Relaxed structures: P-6m2 GaSe(0001) on R-3m SnSb2Te4(0001)

4 cells of GaSe(0001) on 3 of SnSb2Te4(0001), with [11-20] along [10-10]; the film is strained by −0.2% and −0.2% in the plane and +0.2% along its normal. The learned potential PET-MAD placed the film on the substrate, for up to three pairs of terminations. DFT then relaxed up to 6 Å on each side of the interface, with the rest of the substrate held and the rest of the film rigid, and the same atoms of each slab alone.

The interface (32 Ga, 12 Sb, 32 Se, 6 Sn and 24 Te atoms), relaxed in r2SCAN+rVV10:
106
Lattice="0 7.5049 0 -6.4994 -3.7524 0 0 0 71.68" pbc="T T F"
Te -4.331 -2.498 7.081
Te -6.498 1.255 7.081
Te -2.165 1.255 7.081
Sb -6.495 -3.746 8.746
Sb -4.329 0.007 8.746
Sb -2.162 3.759 8.746
Te -2.168 -1.249 10.729
Te -4.335 2.504 10.729
Te -0.002 2.504 10.729
Sn -4.333 -2.502 12.602
Sn -2.167 1.251 12.602
Sn 0 5.003 12.602
Te -4.333 0 14.483
Te 0 0 14.483
Te -2.167 3.752 14.483
Sb -2.167 -1.251 16.458
Sb -4.333 2.502 16.458
Sb 0 2.502 16.458
Te -4.333 -2.502 18.116
Te -2.167 1.251 18.116
Te 0 5.003 18.116
Te -4.333 0 21.192
Te 0 0 21.192
Te -2.167 3.752 21.192
Sb -2.167 -1.251 22.85
Sb -4.333 2.502 22.85
Sb 0 2.502 22.85
Te -4.333 -2.502 24.825
Te -2.167 1.251 24.825
Te 0 5.003 24.825
Sn -4.333 0 26.706
Sn 0 0 26.706
Sn -2.167 3.752 26.706
Te -6.487 -1.242 28.588
Te -4.346 2.509 28.59
Te -2.168 6.242 28.593
Sb -2.168 1.254 30.55
Sb -4.333 5.002 30.563
Sb -0.005 5.005 30.562
Te -4.301 0.019 32.201
Te -0.034 0.015 32.21
Te -2.171 3.725 32.218
Se -2.012 1.474 35.722
Se -2.009 5.248 35.741
Se -5.28 -0.408 35.764
Se -5.242 3.347 35.751
Ga -4.172 -2.276 36.91
Ga -0.919 -0.388 36.9
Ga -4.169 1.467 36.905
Ga -0.95 3.355 36.903
Ga -4.175 -2.274 39.339
Ga -0.925 -0.395 39.333
Ga -4.174 1.477 39.336
Ga -0.932 3.355 39.335
Se -5.26 -0.397 40.496
Se -2.01 1.479 40.496
Se -5.26 3.355 40.496
Se -2.01 5.231 40.496
Se -4.175 -2.269 43.774
Se -0.925 -0.393 43.774
Se -4.175 1.483 43.774
Se -0.925 3.359 43.774
Ga -6.342 -2.27 44.935
Ga -3.092 -0.393 44.935
Ga -6.342 1.483 44.935
Ga -3.092 3.359 44.935
Ga -6.347 -2.274 47.365
Ga -3.098 -0.398 47.365
Ga -6.347 1.478 47.365
Ga -3.098 3.355 47.365
Se -4.181 -2.273 48.525
Se -0.931 -0.397 48.525
Se -4.181 1.479 48.525
Se -0.931 3.355 48.525
Se -5.265 -0.395 51.812
Se -2.015 1.481 51.812
Se -5.265 3.358 51.812
Se -2.015 5.234 51.812
Ga -4.182 -2.271 52.973
Ga -0.932 -0.395 52.973
Ga -4.182 1.481 52.973
Ga -0.932 3.357 52.973
Ga -4.177 -2.274 55.403
Ga -0.927 -0.398 55.403
Ga -4.177 1.478 55.403
Ga -0.927 3.354 55.403
Se -5.26 -0.397 56.563
Se -2.01 1.479 56.563
Se -5.26 3.355 56.563
Se -2.01 5.231 56.563
Se -4.175 -2.269 59.841
Se -0.925 -0.393 59.841
Se -4.175 1.483 59.841
Se -0.925 3.359 59.841
Ga -6.34 -2.27 61.003
Ga -3.091 -0.394 61.003
Ga -6.34 1.483 61.003
Ga -3.091 3.359 61.003
Ga -6.347 -2.27 63.442
Ga -3.097 -0.394 63.442
Ga -6.347 1.482 63.442
Ga -3.097 3.359 63.442
Se -4.18 -2.269 64.605
Se -0.93 -0.393 64.605
Se -4.18 1.484 64.605
Se -0.93 3.36 64.605

The strained slab of P-6m2 GaSe(0001) alone (32 Ga and 32 Se atoms), relaxed in r2SCAN+rVV10:
64
Lattice="0 7.5049 0 -6.4994 -3.7524 0 0 0 43.2" pbc="T T F"
Se -5.262 -0.395 7.164
Se -2.012 1.481 7.163
Se -5.262 3.359 7.163
Se -2.012 5.234 7.163
Ga -4.179 -2.272 8.327
Ga -0.93 -0.396 8.327
Ga -4.18 1.481 8.327
Ga -0.93 3.356 8.328
Ga -4.173 -2.271 10.765
Ga -0.923 -0.395 10.765
Ga -4.173 1.481 10.765
Ga -0.923 3.357 10.765
Se -5.256 -0.394 11.927
Se -2.007 1.482 11.927
Se -5.256 3.358 11.927
Se -2.007 5.235 11.927
Se -4.171 -2.266 15.205
Se -0.921 -0.39 15.205
Se -4.171 1.487 15.205
Se -0.921 3.363 15.205
Ga -6.338 -2.266 16.366
Ga -3.089 -0.39 16.366
Ga -6.338 1.486 16.366
Ga -3.089 3.362 16.366
Ga -6.344 -2.271 18.797
Ga -3.094 -0.394 18.797
Ga -6.344 1.482 18.797
Ga -3.094 3.358 18.797
Se -4.178 -2.27 19.956
Se -0.928 -0.394 19.956
Se -4.178 1.482 19.956
Se -0.928 3.358 19.956
Se -5.261 -0.392 23.243
Se -2.012 1.485 23.243
Se -5.261 3.361 23.243
Se -2.012 5.237 23.243
Ga -4.178 -2.268 24.404
Ga -0.929 -0.392 24.404
Ga -4.178 1.485 24.404
Ga -0.929 3.361 24.404
Ga -4.174 -2.271 26.835
Ga -0.924 -0.395 26.835
Ga -4.174 1.482 26.835
Ga -0.924 3.358 26.835
Se -5.256 -0.394 27.994
Se -2.007 1.482 27.994
Se -5.256 3.358 27.994
Se -2.007 5.235 27.994
Se -4.171 -2.266 31.272
Se -0.921 -0.39 31.272
Se -4.171 1.487 31.272
Se -0.921 3.363 31.272
Ga -6.337 -2.266 32.434
Ga -3.087 -0.39 32.434
Ga -6.337 1.486 32.434
Ga -3.087 3.362 32.434
Ga -6.343 -2.267 34.873
Ga -3.094 -0.39 34.873
Ga -6.343 1.486 34.873
Ga -3.094 3.362 34.873
Se -4.176 -2.265 36.037
Se -0.926 -0.389 36.037
Se -4.176 1.487 36.037
Se -0.926 3.363 36.037

The strained slab of P-6m2 GaSe(0001) alone (32 Ga and 32 Se atoms), relaxed in r2SCAN+rVV10:
64
Lattice="0 7.5049 0 -6.4994 -3.7524 0 0 0 43.2" pbc="T T F"
Se -6.409 -2.377 7.16
Se -3.158 -0.5 7.159
Se -6.409 1.376 7.158
Se -3.158 3.253 7.161
Ga -5.327 -0.502 8.321
Ga -2.077 1.375 8.322
Ga -5.327 3.25 8.322
Ga -2.076 5.127 8.322
Ga -5.32 -0.501 10.761
Ga -2.071 1.375 10.761
Ga -5.321 3.252 10.761
Ga -2.071 5.128 10.761
Se -6.404 -2.376 11.922
Se -3.154 -0.5 11.922
Se -6.404 1.377 11.922
Se -3.154 3.253 11.922
Se -4.238 -2.373 15.209
Se -0.988 -0.497 15.209
Se -4.238 1.379 15.209
Se -0.988 3.255 15.209
Ga -6.404 -2.373 16.37
Ga -3.155 -0.497 16.37
Ga -6.404 1.379 16.37
Ga -3.155 3.255 16.37
Ga -6.4 -2.376 18.801
Ga -3.15 -0.5 18.801
Ga -6.4 1.376 18.801
Ga -3.15 3.252 18.801
Se -4.232 -2.376 19.96
Se -0.983 -0.5 19.96
Se -4.232 1.377 19.96
Se -0.983 3.253 19.96
Se -6.397 -2.371 23.238
Se -3.147 -0.495 23.238
Se -6.397 1.381 23.238
Se -3.147 3.257 23.238
Ga -5.314 -0.496 24.399
Ga -2.065 1.381 24.399
Ga -5.314 3.257 24.399
Ga -2.065 5.133 24.399
Ga -5.32 -0.5 26.83
Ga -2.07 1.376 26.83
Ga -5.32 3.252 26.83
Ga -2.07 5.129 26.83
Se -6.404 -2.376 27.99
Se -3.154 -0.5 27.99
Se -6.404 1.377 27.99
Se -3.154 3.253 27.99
Se -4.238 -2.373 31.276
Se -0.988 -0.497 31.276
Se -4.238 1.379 31.276
Se -0.988 3.255 31.276
Ga -6.404 -2.374 32.439
Ga -3.154 -0.498 32.439
Ga -6.404 1.378 32.439
Ga -3.154 3.255 32.439
Ga -6.412 -2.374 34.878
Ga -3.162 -0.498 34.878
Ga -6.411 1.378 34.878
Ga -3.162 3.254 34.878
Se -4.244 -2.373 36.042
Se -0.995 -0.497 36.042
Se -4.244 1.379 36.042
Se -0.995 3.256 36.042
